Relaxed structures from a DFT study of the asymmetric 21.8° tilt grain boundary about [0001], (5 -8 3 0)/(1 -1 0 0) in hcp Ru

They can include metastable forms and reference structures, such as a clean host or a free molecule. Learned potentials proposed many of the starting structures, and made any amorphous part.

A form of the boundary (Ru282), relaxed in r2SCAN:
282
Lattice="4.2623 0 -0.0014 0 18.9287 0.0007 0.0148 -8.6675 47.784" pbc="T T T"
Ru 3.196 5.116 0.017
Ru 1.066 6.661 0.252
Ru 3.197 16.902 0.404
Ru 1.065 18.446 0.615
Ru 3.197 9.76 0.722
Ru 3.196 2.601 1.043
Ru 1.066 11.303 0.966
Ru 1.065 4.148 1.243
Ru 3.197 14.39 1.434
Ru 1.065 15.935 1.642
Ru 3.197 7.247 1.701
Ru 1.065 8.796 1.943
Ru 3.196 0.088 2.068
Ru 1.066 1.634 2.273
Ru 3.197 11.886 2.42
Ru 3.196 4.731 2.689
Ru 1.065 13.428 2.664
Ru 1.065 6.276 2.915
Ru 3.196 16.509 3.094
Ru 1.065 18.052 3.308
Ru 3.196 9.385 3.395
Ru 1.065 10.926 3.649
Ru 3.196 2.208 3.724
Ru 1.065 3.761 3.912
Ru 3.196 14.006 4.123
Ru 1.066 15.549 4.33
Ru 3.196 6.866 4.353
Ru 1.065 8.409 4.592
Ru 3.196 -0.301 4.757
Ru 1.064 1.236 4.959
Ru 3.196 11.51 5.104
Ru 3.196 4.342 5.343
Ru 1.065 13.05 5.377
Ru 1.065 5.896 5.569
Ru 3.196 16.121 5.784
Ru 3.196 8.998 6.042
Ru 1.065 17.673 5.993
Ru 1.065 10.54 6.309
Ru 3.195 1.811 6.408
Ru 1.065 3.357 6.552
Ru 3.196 13.611 6.865
Ru 3.195 6.473 7.015
Ru 1.065 15.166 7.046
Ru 1.065 8.037 7.26
Ru 3.195 -0.669 7.455
Ru 1.064 0.874 7.689
Ru 3.196 11.114 7.79
Ru 3.195 3.954 7.964
Ru 1.064 12.636 8.102
Ru 1.064 5.478 8.183
Ru 3.196 15.778 8.42
Ru 3.195 8.618 8.687
Ru 1.065 17.303 8.705
Ru 1.065 10.169 9.01
Ru 3.195 1.482 9.159
Ru 1.063 3.059 9.202
Ru 3.194 6.023 9.603
Ru 3.196 13.199 9.588
Ru 1.063 14.77 9.675
Ru 1.065 7.561 9.79
Ru 3.195 -0.986 10.159
Ru 1.063 0.508 10.417
Ru 3.195 10.695 10.485
Ru 3.195 3.656 10.61
Ru 1.064 5.246 10.992
Ru 1.065 12.181 11.016
Ru 3.194 15.426 11.013
Ru 3.198 7.949 11.231
Ru 1.064 -1.934 11.374
Ru 1.065 9.521 11.513
Ru 1.064 2.768 11.726
Ru 3.195 1.084 11.993
Ru 3.196 6.05 12.702
Ru 3.196 12.032 12.832
Ru 3.196 -1.522 12.911
Ru 3.196 9.436 13.086
Ru 3.197 14.611 13.064
Ru 3.196 3.511 13.171
Ru 1.066 -0.232 13.548
Ru 1.066 7.787 13.556
Ru 1.064 5.031 13.692
Ru 1.065 13.288 13.738
Ru 1.065 10.701 13.766
Ru 1.066 16.012 13.778
Ru 1.064 2.155 13.998
Ru 3.196 5.124 15.242
Ru 3.197 7.788 15.174
Ru 3.198 -0.257 15.28
Ru 3.197 10.63 15.314
Ru 3.196 15.97 15.319
Ru 3.196 13.263 15.359
Ru 3.196 2.349 15.471
Ru 1.065 6.478 15.998
Ru 1.066 9.176 15.962
Ru 1.064 -1.627 16.051
Ru 1.065 3.774 16.097
Ru 1.065 11.944 16.094
Ru 1.065 14.617 16.094
Ru 1.066 1.003 16.232
Ru 3.196 -1.604 17.633
Ru 3.197 6.482 17.593
Ru 3.196 9.174 17.561
Ru 3.195 3.771 17.651
Ru 3.197 11.908 17.654
Ru 3.196 14.613 17.656
Ru 3.197 1.048 17.753
Ru 1.065 -2.965 18.429
Ru 1.065 5.133 18.415
Ru 1.065 7.835 18.37
Ru 1.065 10.527 18.383
Ru 1.065 13.258 18.437
Ru 1.065 -0.293 18.502
Ru 1.065 2.418 18.46
Ru 3.196 7.834 19.945
Ru 3.196 -2.975 20.003
Ru 3.196 -0.291 20.042
Ru 3.196 2.441 20.016
Ru 3.196 5.139 19.987
Ru 3.196 10.53 19.951
Ru 3.196 13.248 19.993
Ru 1.065 6.491 20.738
Ru 1.065 9.183 20.73
Ru 1.066 11.885 20.743
Ru 1.065 -1.637 20.8
Ru 1.065 1.077 20.801
Ru 1.065 3.793 20.784
Ru 1.065 14.6 20.771
Ru 3.196 3.782 22.342
Ru 3.196 6.483 22.307
Ru 3.197 9.182 22.303
Ru 3.196 11.887 22.309
Ru 3.196 14.6 22.333
Ru 3.196 -1.63 22.362
Ru 3.196 1.078 22.362
Ru 1.065 -2.983 23.136
Ru 1.065 -0.275 23.138
Ru 1.064 2.431 23.135
Ru 1.066 5.135 23.107
Ru 1.065 7.833 23.086
Ru 1.065 10.533 23.087
Ru 1.065 13.241 23.09
Ru 3.196 7.832 24.65
Ru 3.196 10.538 24.647
Ru 3.196 13.246 24.649
Ru 3.196 -2.978 24.695
Ru 3.196 -0.27 24.697
Ru 3.196 2.43 24.698
Ru 3.195 5.128 24.677
Ru 1.065 6.481 25.442
Ru 1.065 9.185 25.422
Ru 1.065 11.893 25.422
Ru 1.065 -4.337 25.451
Ru 1.065 -1.624 25.476
Ru 1.064 1.081 25.482
Ru 1.065 3.78 25.477
Ru 3.196 -4.337 27.013
Ru 3.195 -1.622 27.042
Ru 3.196 3.772 27.046
Ru 3.196 6.47 27.001
Ru 3.196 9.186 26.983
Ru 3.196 11.9 26.984
Ru 3.196 1.08 27.055
Ru 1.065 10.554 27.742
Ru 1.064 -2.985 27.792
Ru 1.065 -0.267 27.834
Ru 1.065 2.429 27.839
Ru 1.065 5.124 27.797
Ru 1.065 7.822 27.769
Ru 1.065 13.238 27.781
Ru 3.196 -2.995 29.348
Ru 3.196 7.845 29.324
Ru 3.196 10.555 29.282
Ru 3.196 -0.264 29.401
Ru 3.196 2.428 29.414
Ru 3.196 5.13 29.37
Ru 3.196 13.228 29.355
Ru 1.064 9.215 30.031
Ru 1.065 -4.35 30.128
Ru 1.064 -1.645 30.13
Ru 1.066 6.492 30.133
Ru 1.064 1.089 30.223
Ru 1.064 3.781 30.191
Ru 1.065 11.867 30.152
Ru 3.195 9.26 31.553
Ru 3.196 -4.354 31.691
Ru 3.196 -1.681 31.69
Ru 3.196 6.489 31.688
Ru 3.197 11.89 31.734
Ru 3.194 1.087 31.822
Ru 3.196 3.785 31.787
Ru 1.065 7.914 32.313
Ru 1.065 -3 32.425
Ru 1.065 -5.707 32.466
Ru 1.064 -0.367 32.471
Ru 1.065 5.139 32.542
Ru 1.063 10.52 32.504
Ru 1.064 2.475 32.61
Ru 3.197 8.108 33.786
Ru 3.195 -5.749 34.007
Ru 3.196 -3.025 34.046
Ru 3.195 -0.438 34.018
Ru 3.197 5.232 34.092
Ru 3.195 2.476 34.228
Ru 3.195 10.495 34.236
Ru 1.065 6.752 34.613
Ru 1.064 -4.348 34.72
Ru 1.065 0.827 34.698
Ru 1.065 11.785 34.873
Ru 1.065 -1.769 34.952
Ru 1.065 4.213 35.082
Ru 1.066 9.179 35.791
Ru 3.197 7.495 36.058
Ru 3.196 0.742 36.271
Ru 3.197 12.197 36.411
Ru 1.063 2.314 36.553
Ru 1.066 -5.163 36.771
Ru 3.196 -1.918 36.768
Ru 3.197 5.017 36.792
Ru 1.066 6.607 37.174
Ru 1.066 -0.432 37.299
Ru 3.198 9.755 37.367
Ru 1.066 11.249 37.626
Ru 3.196 2.702 37.994
Ru 3.198 -4.507 38.11
Ru 1.065 -2.936 38.196
Ru 1.066 4.24 38.181
Ru 3.198 7.204 38.582
Ru 1.066 8.781 38.626
Ru 3.196 0.094 38.774
Ru 3.196 -7.04 39.079
Ru 1.065 1.645 39.097
Ru 1.065 -5.515 39.364
Ru 3.197 4.785 39.601
Ru 3.197 -2.373 39.682
Ru 1.066 6.309 39.82
Ru 1.065 -0.851 39.994
Ru 3.197 9.389 40.095
Ru 1.066 10.932 40.329
Ru 3.196 2.226 40.524
Ru 3.196 -4.903 40.739
Ru 1.066 3.79 40.769
Ru 1.065 -3.348 40.92
Ru 3.196 6.906 41.232
Ru 1.066 8.452 41.376
Ru 3.196 -0.277 41.475
Ru 1.065 1.265 41.743
Ru 3.196 -7.41 41.791
Ru 1.065 -5.858 42
Ru 3.196 4.367 42.215
Ru 3.196 -2.787 42.408
Ru 1.065 5.921 42.441
Ru 1.065 -1.247 42.68
Ru 3.197 9.027 42.825
Ru 1.065 10.563 43.028
Ru 3.196 1.854 43.192
Ru 1.065 3.397 43.431
Ru 3.195 -5.286 43.454
Ru 1.065 -3.743 43.662
Ru 3.196 6.502 43.872
Ru 3.196 -0.663 44.136
Ru 1.065 8.055 44.06
Ru 1.065 0.878 44.39
Ru 3.196 -7.789 44.476
Ru 1.065 -6.246 44.69
Ru 3.196 3.986 44.869
Ru 3.196 -3.165 45.12
Ru 1.065 5.531 45.095
Ru 1.064 -1.623 45.364
Ru 3.195 8.629 45.511
Ru 1.065 10.175 45.716
Ru 3.196 1.467 45.841
Ru 3.195 -5.672 46.142
Ru 1.064 3.016 46.083
Ru 1.064 -4.127 46.35
Ru 3.196 6.115 46.541
Ru 1.065 7.662 46.742
Ru 3.195 -1.04 46.818
Ru 1.064 0.503 47.062
Ru 3.196 -8.183 47.17
Ru 1.064 -6.639 47.38
Ru 3.195 3.602 47.533
Ru 1.065 5.147 47.767
